Relaxed structures from a DFT study of Mo(cyclo[CCHCHCHCHCH])(C6H6) adsorbed on Si-terminated Mo3Si(110)

They can include metastable forms and reference structures, such as a clean host or a free molecule. Learned potentials proposed many of the starting structures, and made any amorphous part.

A slab (C12H11Mo73Si36), relaxed in rev-vdW-DF2 with the first 48 atoms held:
132
Lattice="14.6733 0 0 -4.8911 13.8341 0 0 0 25" pbc="T T F"
Si 7.337 0 6
Si 3.261 1.153 6
Si -0.815 2.306 6
Si 9.782 3.459 6
Si 5.706 4.611 6
Si 1.63 5.764 6
Si -2.446 6.917 6
Si 8.152 8.07 6
Si 4.076 9.223 6
Si 0 10.376 6
Si -4.076 11.528 6
Si 6.522 12.681 6
Mo 0.815 0.288 6.865
Mo 9.782 0.865 6.865
Mo 7.337 2.594 6.865
Mo 1.63 3.17 6.865
Mo -0.815 4.9 6.865
Mo 8.152 5.476 6.865
Mo 5.706 7.205 6.865
Mo 0 7.782 6.865
Mo -2.446 9.511 6.865
Mo 6.521 10.087 6.865
Mo 4.076 11.817 6.865
Mo -1.63 12.393 6.865
Mo 5.299 0.576 7.729
Mo 12.635 0.576 7.729
Mo 4.484 2.882 7.729
Mo 11.82 2.882 7.729
Mo 3.668 5.188 7.729
Mo 11.005 5.188 7.729
Mo 2.853 7.493 7.729
Mo 10.19 7.493 7.729
Mo 2.038 9.799 7.729
Mo 9.375 9.799 7.729
Mo 1.223 12.105 7.729
Mo 8.559 12.105 7.729
Mo 8.152 0.288 8.594
Mo 2.446 0.865 8.594
Mo 0 2.594 8.594
Mo 8.967 3.17 8.594
Mo 6.522 4.9 8.594
Mo 0.815 5.476 8.594
Mo -1.63 7.205 8.594
Mo 7.337 7.782 8.594
Mo 4.891 9.511 8.594
Mo -0.815 10.087 8.594
Mo -3.261 11.817 8.594
Mo 5.706 12.393 8.594
Si 0.012 0.003 9.429
Si 10.575 1.149 9.443
Si 6.545 2.304 9.441
Si 2.43 3.453 9.434
Si -1.619 4.613 9.434
Si 8.952 5.76 9.437
Si 4.908 6.925 9.438
Si 0.785 8.069 9.434
Si -3.241 9.228 9.443
Si 7.33 10.37 9.426
Si -0.824 12.67 9.423
Si 3.258 11.528 9.454
Mo 4.177 1.467 10.299
Mo 12.941 1.981 10.319
Mo 10.69 3.779 10.322
Mo 4.797 4.293 10.31
Mo 2.542 6.087 10.31
Mo 11.315 6.594 10.322
Mo 9.065 8.394 10.322
Mo 3.158 8.924 10.287
Mo 0.898 10.7 10.344
Mo 9.683 11.204 10.322
Mo 7.434 13.005 10.316
Mo 1.562 13.489 10.342
Mo 1.21 1.73 11.148
Mo 5.325 10.959 11.144
Mo 8.555 1.724 11.187
Mo 0.399 4.036 11.159
Mo 7.745 4.035 11.162
Mo -0.421 6.335 11.157
Mo 6.934 6.341 11.162
Mo -1.229 8.649 11.183
Mo 6.13 8.649 11.157
Mo -2.038 10.95 11.16
Mo -2.863 13.26 11.152
Mo 4.477 13.252 11.164
Mo 1.547 8.307 12.039
Mo 11.339 1.413 12.116
Mo 5.775 2.065 12.084
Mo 3.189 3.727 12.093
Mo 12.301 4.345 12.113
Mo 9.708 6.027 12.114
Mo 4.138 6.662 12.107
Mo 10.675 8.961 12.111
Mo 8.083 10.64 12.121
Mo -0.151 12.917 12.093
Mo 9.038 13.571 12.107
Mo 2.59 11.299 12.296
Si 3.317 1.202 12.648
Si 4.02 9.177 12.629
Si 13.779 2.275 12.689
Si 9.862 3.489 12.694
Si 5.625 4.594 12.686
Si 1.703 5.793 12.681
Si 12.145 6.882 12.695
Si 8.233 8.098 12.693
Si 10.52 11.503 12.691
Si 6.603 12.707 12.685
Si 0.104 10.398 12.755
Si 2.317 13.832 12.764
Mo 1.157 12.104 14.431
C 3.17 11.037 14.547
H 4.361 12.857 14.542
H -1.714 13.375 14.805
H 2.236 9.109 14.927
C 4.202 11.891 15.025
C 3.019 9.802 15.246
H 5.105 1.083 15.262
C -0.83 13.01 15.328
H -1.549 10.959 15.396
C 5.149 0.047 15.598
C -0.742 11.64 15.669
C 5.017 11.54 16.101
C 3.816 9.456 16.337
C 0.392 11.161 16.392
H 5.801 12.227 16.43
C 1.374 13.419 16.36
H 7.089 0.259 16.592
H 0.461 10.111 16.669
H 3.661 8.499 16.841
C 4.829 10.322 16.759
C 1.418 12.072 16.766
H 2.299 11.696 17.288
H 5.471 10.048 17.599

A slab (C12H11Mo73Si36), relaxed in rev-vdW-DF2 with the first 48 atoms held:
132
Lattice="14.6733 0 0 -4.8911 13.8341 0 0 0 25" pbc="T T F"
Si 7.337 0 6
Si 3.261 1.153 6
Si -0.815 2.306 6
Si 9.782 3.459 6
Si 5.706 4.611 6
Si 1.63 5.764 6
Si -2.446 6.917 6
Si 8.152 8.07 6
Si 4.076 9.223 6
Si 0 10.376 6
Si -4.076 11.528 6
Si 6.522 12.681 6
Mo 0.815 0.288 6.865
Mo 9.782 0.865 6.865
Mo 7.337 2.594 6.865
Mo 1.63 3.17 6.865
Mo -0.815 4.9 6.865
Mo 8.152 5.476 6.865
Mo 5.706 7.205 6.865
Mo 0 7.782 6.865
Mo -2.446 9.511 6.865
Mo 6.521 10.087 6.865
Mo 4.076 11.817 6.865
Mo -1.63 12.393 6.865
Mo 5.299 0.576 7.729
Mo 12.635 0.576 7.729
Mo 4.484 2.882 7.729
Mo 11.82 2.882 7.729
Mo 3.668 5.188 7.729
Mo 11.005 5.188 7.729
Mo 2.853 7.493 7.729
Mo 10.19 7.493 7.729
Mo 2.038 9.799 7.729
Mo 9.375 9.799 7.729
Mo 1.223 12.105 7.729
Mo 8.559 12.105 7.729
Mo 8.152 0.288 8.594
Mo 2.446 0.865 8.594
Mo 0 2.594 8.594
Mo 8.967 3.17 8.594
Mo 6.522 4.9 8.594
Mo 0.815 5.476 8.594
Mo -1.63 7.205 8.594
Mo 7.337 7.782 8.594
Mo 4.891 9.511 8.594
Mo -0.815 10.087 8.594
Mo -3.261 11.817 8.594
Mo 5.706 12.393 8.594
Si 0.019 0.005 9.442
Si 10.59 1.147 9.426
Si 2.437 3.447 9.422
Si -1.619 4.615 9.429
Si 8.944 5.761 9.444
Si 4.915 6.915 9.441
Si 0.8 8.065 9.433
Si -3.25 9.224 9.434
Si 7.322 10.371 9.437
Si 3.278 11.537 9.438
Si -0.845 12.68 9.434
Si 6.518 2.305 9.454
Mo 4.158 1.478 10.344
Mo 12.944 1.981 10.322
Mo 10.694 3.782 10.316
Mo 4.822 4.266 10.342
Mo 2.547 6.078 10.299
Mo 11.311 6.593 10.319
Mo 9.059 8.39 10.322
Mo 3.167 8.904 10.31
Mo 0.912 10.698 10.31
Mo 9.685 11.206 10.322
Mo 7.435 13.005 10.322
Mo 1.528 13.535 10.287
Mo 8.586 1.736 11.144
Mo -0.421 6.341 11.148
Mo 1.222 1.727 11.159
Mo 0.398 4.037 11.151
Mo 7.737 4.028 11.165
Mo 6.924 6.335 11.187
Mo -1.231 8.647 11.158
Mo 6.115 8.646 11.162
Mo -2.052 10.946 11.156
Mo 5.304 10.953 11.162
Mo -2.86 13.26 11.182
Mo 4.499 13.26 11.157
Mo -0.086 12.918 12.037
Mo 11.344 1.417 12.121
Mo 3.11 3.694 12.093
Mo 12.299 4.349 12.107
Mo 9.708 6.025 12.116
Mo 4.146 6.676 12.084
Mo 1.558 8.339 12.093
Mo 10.67 8.956 12.113
Mo 8.077 10.639 12.114
Mo 2.507 11.273 12.107
Mo 9.045 13.572 12.111
Mo 5.848 2.073 12.298
Si 1.687 5.815 12.646
Si 2.389 13.789 12.629
Si 13.781 2.28 12.69
Si 9.864 3.484 12.686
Si 12.148 6.887 12.689
Si 8.232 8.1 12.694
Si 3.994 9.205 12.686
Si 0.072 10.404 12.681
Si 10.514 11.493 12.694
Si 6.603 12.71 12.693
Si 3.362 1.175 12.755
Si 5.58 4.606 12.765
Mo 4.411 2.885 14.433
C 6.408 1.773 14.539
H 7.643 3.563 14.553
H 1.543 4.166 14.792
H 0.526 13.704 14.903
C 7.443 2.608 15.044
C 6.201 0.551 15.246
H 3.474 5.706 15.244
C 2.425 3.801 15.318
H 1.699 1.754 15.399
C 3.515 4.672 15.587
C 2.507 2.434 15.67
C 8.212 2.25 16.151
C 6.949 0.2 16.369
C 3.637 1.957 16.399
C 4.628 4.211 16.354
H 9.002 2.92 16.498
H 5.452 4.885 16.584
H 3.703 0.909 16.683
C 7.969 1.045 16.817
C 4.667 2.867 16.768
H 1.86 13.088 16.879
H 5.545 2.491 17.293
H 8.575 0.765 17.68

A slab (C12H11Mo73Si36), relaxed in rev-vdW-DF2 with the first 48 atoms held:
132
Lattice="14.6733 0 0 -4.8911 13.8341 0 0 0 25" pbc="T T F"
Si 7.337 0 6
Si 3.261 1.153 6
Si -0.815 2.306 6
Si 9.782 3.459 6
Si 5.706 4.611 6
Si 1.63 5.764 6
Si -2.446 6.917 6
Si 8.152 8.07 6
Si 4.076 9.223 6
Si 0 10.376 6
Si -4.076 11.528 6
Si 6.522 12.681 6
Mo 0.815 0.288 6.865
Mo 9.782 0.865 6.865
Mo 7.337 2.594 6.865
Mo 1.63 3.17 6.865
Mo -0.815 4.9 6.865
Mo 8.152 5.476 6.865
Mo 5.706 7.205 6.865
Mo 0 7.782 6.865
Mo -2.446 9.511 6.865
Mo 6.521 10.087 6.865
Mo 4.076 11.817 6.865
Mo -1.63 12.393 6.865
Mo 5.299 0.576 7.729
Mo 12.635 0.576 7.729
Mo 4.484 2.882 7.729
Mo 11.82 2.882 7.729
Mo 3.668 5.188 7.729
Mo 11.005 5.188 7.729
Mo 2.853 7.493 7.729
Mo 10.19 7.493 7.729
Mo 2.038 9.799 7.729
Mo 9.375 9.799 7.729
Mo 1.223 12.105 7.729
Mo 8.559 12.105 7.729
Mo 8.152 0.288 8.594
Mo 2.446 0.865 8.594
Mo 0 2.594 8.594
Mo 8.967 3.17 8.594
Mo 6.522 4.9 8.594
Mo 0.815 5.476 8.594
Mo -1.63 7.205 8.594
Mo 7.337 7.782 8.594
Mo 4.891 9.511 8.594
Mo -0.815 10.087 8.594
Mo -3.261 11.817 8.594
Mo 5.706 12.393 8.594
Si 0.016 0.005 9.432
Si 10.581 1.149 9.434
Si 6.534 2.317 9.441
Si 2.433 3.458 9.439
Si -1.617 4.616 9.428
Si 8.95 5.76 9.433
Si 0.816 8.068 9.439
Si 11.409 9.223 9.441
Si 7.317 10.373 9.435
Si 3.279 11.522 9.44
Si -0.833 12.674 9.435
Si 4.907 6.921 9.451
Mo 4.168 1.474 10.305
Mo 12.946 1.991 10.313
Mo 10.689 3.781 10.318
Mo 4.787 4.333 10.319
Mo 2.553 6.091 10.291
Mo 11.319 6.591 10.309
Mo 0.911 10.695 10.305
Mo 9.68 11.211 10.313
Mo 7.437 13.008 10.309
Mo 1.534 13.508 10.312
Mo 9.035 8.393 10.35
Mo 3.208 8.86 10.362
Mo -0.417 6.342 11.147
Mo 6.112 8.643 11.131
Mo 5.306 10.963 11.148
Mo 1.221 1.727 11.16
Mo 8.554 1.727 11.162
Mo 0.403 4.032 11.153
Mo 7.757 4.035 11.155
Mo 6.929 6.333 11.155
Mo -1.23 8.648 11.154
Mo -2.046 10.95 11.16
Mo -2.859 13.257 11.159
Mo 4.474 13.261 11.154
Mo 11.342 1.434 12.103
Mo 5.771 2.033 12.093
Mo 3.191 3.728 12.084
Mo 12.31 4.354 12.101
Mo 9.723 6.026 12.097
Mo 1.53 8.322 12.08
Mo 10.672 8.957 12.087
Mo 8.046 10.644 12.109
Mo 2.505 11.257 12.103
Mo -0.077 12.944 12.098
Mo 9.048 13.581 12.095
Mo 4.264 6.647 12.352
Si 1.719 5.804 12.632
Si 3.338 1.184 12.679
Si 13.782 2.281 12.687
Si 9.859 3.491 12.695
Si 5.687 4.528 12.692
Si 12.148 6.891 12.683
Si 0.075 10.401 12.678
Si 10.501 11.496 12.69
Si 6.591 12.752 12.652
Si 2.364 13.799 12.689
Si 8.214 8.055 12.756
Si 4.004 9.242 12.765
Mo 6.085 8.512 14.082
C 5.248 6.564 14.454
H 7.172 5.515 14.617
H 7.811 11.159 14.65
C 6.092 5.407 14.763
C 3.867 6.411 14.796
H 5.292 11.377 14.757
H 3.232 7.295 14.868
C 7.199 10.361 15.088
C 5.783 10.494 15.168
C 3.375 5.204 15.384
H 8.9 9.053 15.423
C 5.608 4.303 15.479
C 7.824 9.179 15.55
H 2.311 5.134 15.627
C 4.231 4.178 15.742
H 6.299 3.504 15.756
C 5.024 9.535 15.912
H 3.951 9.678 16.045
H 3.844 3.282 16.23
C 7.052 8.167 16.168
C 5.659 8.389 16.402
H 7.525 7.248 16.512
H 5.078 7.622 16.915
